Relaxed structures: Imm2 Cu2GeTe3(010) on Fm-3m PbSe(100)

3 cells of Cu2GeTe3(010) on 4 of PbSe(100), with [100] along [011]; the film is strained by +1.5% and −1.6% in the plane and +0.3% along its normal. The learned potential PET-MAD placed the film on the substrate, for up to three pairs of terminations. DFT then relaxed up to 6 Å on each side of the interface, with the rest of the substrate held and the rest of the film rigid, and the same atoms of each slab alone.

The interface (12 Cu, 6 Ge, 32 Pb, 32 Se and 18 Te atoms), relaxed in r2SCAN+rVV10:
100
Lattice="4.3452 0 0 0 17.3808 0 0 0 50.4" pbc="T T F"
Pb 2.167 2.171 7.693
Se 4.343 4.338 7.672
Pb 2.167 6.516 7.693
Se 4.343 8.683 7.672
Pb 2.167 10.861 7.693
Se 4.343 13.028 7.672
Pb 2.167 15.206 7.693
Se 4.343 17.373 7.672
Pb 4.342 0 10.57
Se 2.168 2.169 10.578
Pb 4.342 4.345 10.57
Se 2.168 6.514 10.578
Pb 4.342 8.69 10.57
Se 2.168 10.859 10.578
Pb 4.342 13.035 10.57
Se 2.168 15.204 10.578
Se 0 0 13.779
Pb 2.173 2.173 13.779
Se 0 4.345 13.779
Pb 2.173 6.518 13.779
Se 0 8.69 13.779
Pb 2.173 10.863 13.779
Se 0 13.036 13.779
Pb 2.173 15.208 13.779
Pb 0 0 16.852
Se 2.173 2.173 16.852
Pb 0 4.345 16.852
Se 2.173 6.518 16.852
Pb 0 8.69 16.852
Se 2.173 10.863 16.852
Pb 0 13.036 16.852
Se 2.173 15.208 16.852
Se 0 0 19.924
Pb 2.173 2.173 19.924
Se 0 4.345 19.924
Pb 2.173 6.518 19.924
Se 0 8.69 19.924
Pb 2.173 10.863 19.924
Se 0 13.036 19.924
Pb 2.173 15.208 19.924
Pb 0 0 22.997
Se 2.173 2.173 22.997
Pb 0 4.345 22.997
Se 2.173 6.518 22.997
Pb 0 8.69 22.997
Se 2.173 10.863 22.997
Pb 0 13.036 22.997
Se 2.173 15.208 22.997
Pb 2.17 10.858 26.047
Se 4.343 13.001 26.008
Pb 2.17 2.213 26.108
Se 4.343 8.702 26.086
Pb 2.17 15.232 26.106
Se 4.342 17.366 26.11
Se 4.342 4.374 26.157
Pb 2.17 6.519 26.161
Se 2.168 2.107 28.945
Pb 4.344 0.027 29.035
Pb 4.344 13.209 28.98
Se 2.169 15.226 29.049
Pb 4.342 4.298 29.205
Pb 4.341 8.858 29.203
Se 2.167 6.397 29.281
Se 2.167 10.894 29.497
Cu 2.164 6.416 31.78
Cu 2.16 11.818 31.766
Te 4.333 2.027 31.976
Te 4.337 7.651 32.139
Te 4.333 13.152 32.113
Cu 2.16 0.89 32.473
Te 2.162 4.962 33.963
Te 2.162 10.646 34.073
Te 2.161 16.386 34.093
Ge 4.335 3.338 34.212
Ge 4.334 14.735 34.154
Ge 4.334 9.053 34.306
Cu 2.161 0.467 36.206
Cu 2.161 6.239 36.183
Cu 2.161 12.047 36.213
Te 4.333 1.807 36.322
Te 4.333 7.548 36.392
Te 4.333 13.372 36.357
Cu 4.333 3.378 38.326
Te 2.16 4.701 38.255
Cu 4.333 9.172 38.326
Te 2.16 10.495 38.255
Cu 4.333 14.966 38.326
Te 2.16 16.288 38.255
Te 4.333 1.913 40.413
Te 4.333 7.706 40.413
Te 4.333 13.5 40.413
Ge 2.161 0.308 40.459
Ge 2.161 6.102 40.459
Ge 2.161 11.896 40.459
Cu 4.331 3.801 42.05
Cu 4.331 9.595 42.05
Cu 4.331 15.388 42.05
Te 2.158 4.877 42.718
Te 2.158 10.67 42.718
Te 2.158 16.464 42.718

The strained slab of Imm2 Cu2GeTe3(010) alone (12 Cu, 6 Ge and 18 Te atoms), relaxed in r2SCAN+rVV10:
36
Lattice="4.3452 0 0 0 17.3808 0 0 0 24" pbc="T T F"
Te 4.331 1.973 6.568
Te 4.331 7.767 6.568
Te 4.331 13.56 6.568
Cu 2.158 0.899 7.21
Cu 2.158 6.693 7.21
Cu 2.158 12.486 7.21
Ge 4.33 3.208 8.824
Ge 4.33 9.002 8.824
Ge 4.33 14.796 8.824
Te 2.158 4.849 8.876
Te 2.158 10.643 8.876
Te 2.158 16.437 8.876
Cu 2.157 0.494 10.978
Te 4.329 1.809 11.034
Cu 2.157 6.288 10.978
Te 4.329 7.602 11.034
Cu 2.157 12.082 10.978
Te 4.329 13.396 11.034
Te 2.152 4.706 12.98
Te 2.152 10.499 12.98
Te 2.152 16.293 12.98
Cu 4.325 3.383 13.05
Cu 4.325 9.177 13.05
Cu 4.325 14.97 13.05
Te 4.325 1.917 15.138
Te 4.325 7.711 15.138
Te 4.325 13.505 15.138
Ge 2.154 0.313 15.184
Ge 2.154 6.107 15.184
Ge 2.154 11.9 15.184
Cu 4.323 3.806 16.775
Cu 4.323 9.599 16.775
Cu 4.323 15.393 16.775
Te 2.15 4.881 17.443
Te 2.15 10.675 17.443
Te 2.15 16.468 17.443
